Relaxed structures: ZrC on CdSe(10-10)

The contact is strained to fit the semiconductor's face, in one or more orientations, and the learned potential PET-MAD chose the terminations. DFT then relaxed each cell, with the semiconductor's middle held.

A periodic cell with two interfaces (C44Cd41Se42Zr49), relaxed in r2SCAN:
176
Lattice="0 7.0889 0 -13.0384 0 0 -2.6337 0.9506 39.8179" pbc="T T T"
Se -13.038 0.879 0.627
Se -8.692 0.879 0.627
Se -4.346 0.879 0.627
Cd -13.038 3.544 0.627
Cd -8.692 3.544 0.627
Cd -4.346 3.544 0.627
Se -13.038 4.424 3.136
Se -8.692 4.424 3.136
Se -4.346 4.424 3.136
Cd -13.038 7.088 3.136
Cd -8.692 7.088 3.136
Cd -4.346 7.088 3.136
Se -10.865 0.879 4.391
Se -6.519 0.879 4.391
Se -2.173 0.879 4.391
Cd -10.865 3.544 4.391
Cd -6.519 3.544 4.391
Cd -2.173 3.544 4.391
Se -2.15 4.401 6.907
Se -10.853 4.453 6.883
Cd -6.552 7.038 6.861
Cd -10.844 7.111 6.883
Cd -2.238 7.075 6.914
Se -6.452 4.368 6.961
Se -13.039 0.847 8.062
Se -8.693 0.884 8.092
Cd -4.257 3.349 8.127
Cd -12.998 3.497 8.086
Cd -8.694 3.553 8.126
Se -4.432 0.712 8.191
Cd -12.651 0.676 10.746
Se -3.713 4.155 10.7
Cd -5.057 6.569 10.669
Cd -9.135 0.843 10.793
Se -12.779 3.528 10.828
Se -9.04 3.755 10.78
Se -2.402 0.514 11.18
Cd -10.967 5.641 11.681
Cd -7.503 5.748 11.742
Zr -1.408 5.323 11.752
Cd -4.523 2.003 11.962
Se -7.519 1.969 13.427
Se -10.878 1.939 13.471
C -1.142 5.45 13.894
Zr -9.21 3.973 14.138
C -10.854 5.495 14.062
C -7.558 5.507 14.11
C -4.288 1.984 14.191
C -1.098 1.959 14.217
Zr -12.638 3.765 14.156
C -4.327 5.501 14.2
Zr -9.212 7.053 14.165
Zr -5.825 7.116 14.214
Zr -12.62 7.171 14.161
Zr -2.702 7.354 14.179
Zr -2.729 3.675 14.279
Zr -5.833 3.885 14.263
C -9.225 3.713 16.334
C -12.491 3.728 16.379
C -5.961 3.724 16.423
Zr -10.901 5.491 16.443
C -12.489 7.256 16.369
C -9.216 7.285 16.354
C -5.955 7.278 16.42
C -2.699 7.262 16.439
Zr -14.112 1.939 16.471
Zr -4.34 1.939 16.501
Zr -10.849 1.956 16.477
Zr -7.584 1.955 16.496
C -2.701 3.729 16.455
Zr -7.575 5.506 16.489
Zr -4.29 5.523 16.527
Zr -1.102 5.5 16.5
C -10.858 1.952 18.702
C -7.593 1.957 18.727
C -10.85 5.497 18.73
C -14.117 1.952 18.791
C -4.328 1.955 18.807
Zr -12.491 3.725 18.763
Zr -9.223 3.743 18.759
Zr -5.957 3.73 18.799
Zr -2.704 3.716 18.804
C -14.112 5.498 18.773
C -7.601 5.5 18.759
C -4.343 5.497 18.811
Zr -12.486 7.264 18.774
Zr -9.227 7.259 18.758
Zr -5.958 7.267 18.792
Zr -2.695 7.282 18.806
Zr -4.333 1.941 21.113
Zr -14.096 1.956 21.112
Zr -10.85 1.968 21.065
Zr -7.603 1.952 21.079
C -12.486 3.724 21.084
C -9.228 3.722 21.069
Zr -14.112 5.502 21.096
Zr -10.857 5.488 21.071
Zr -7.598 5.504 21.084
Zr -4.332 5.513 21.119
C -12.489 7.273 21.098
C -9.213 7.275 21.073
C -5.955 7.27 21.121
C -5.963 3.726 21.161
C -2.703 3.726 21.177
C -2.714 7.268 21.157
C -10.847 1.945 23.407
Zr -12.477 3.74 23.402
Zr -9.215 3.736 23.389
Zr -5.977 3.709 23.376
Zr -2.71 3.71 23.401
C -10.859 5.511 23.413
Zr -12.436 7.264 23.38
Zr -9.257 7.264 23.353
Zr -5.998 7.287 23.401
Zr -2.665 7.293 23.436
C -14.126 1.953 23.497
C -7.584 1.961 23.477
C -14.107 5.513 23.521
C -7.592 5.488 23.458
C -4.337 5.478 23.535
C -4.331 1.971 23.563
Zr -10.816 2.028 25.595
C -12.451 3.662 25.641
Zr -7.729 5.619 25.647
Zr -7.734 1.809 25.706
Zr -13.921 1.875 25.727
C -9.272 3.748 25.669
Zr -10.827 5.43 25.699
Zr -13.955 5.607 25.697
Zr -4.383 5.712 25.696
C -9.224 7.252 25.687
C -5.997 7.257 25.733
Zr -4.389 1.685 25.799
C -12.434 7.315 25.78
C -2.72 7.242 25.867
Se -2.682 3.723 26.403
Se -6.054 3.761 26.615
Cd -11.647 0.738 28.272
Cd -2.632 7.11 28.305
Se -11.629 5.247 28.446
Se -9.188 1.618 28.873
Se -4.653 1.677 29.04
Se -13.819 1.88 29.183
Cd -14.075 4.75 29.321
Cd -3.781 4.158 29.399
Cd -9.728 3.978 29.636
Cd -9.138 0.914 31.462
Cd -4.782 0.881 31.555
Se -4.845 5.296 31.603
Cd -13.543 0.976 31.702
Se -9.093 5.33 31.75
Se -13.521 5.404 31.871
Se -6.982 1.717 32.852
Se -11.281 1.79 32.861
Se -2.695 1.83 32.934
Cd -6.922 4.363 32.96
Cd -11.312 4.454 32.952
Cd -2.708 4.496 32.954
Cd -11.326 0.95 35.427
Cd -6.98 0.95 35.427
Cd -2.634 0.95 35.427
Se -11.326 5.375 35.427
Se -6.98 5.375 35.427
Se -2.634 5.375 35.427
Se -13.499 1.83 36.681
Se -9.153 1.83 36.681
Se -4.807 1.83 36.681
Cd -13.499 4.495 36.681
Cd -9.153 4.495 36.681
Cd -4.807 4.495 36.681
Cd -13.499 0.95 39.191
Cd -9.153 0.95 39.191
Cd -4.807 0.95 39.191
Se -13.499 5.375 39.191
Se -9.153 5.375 39.191
Se -4.807 5.375 39.191
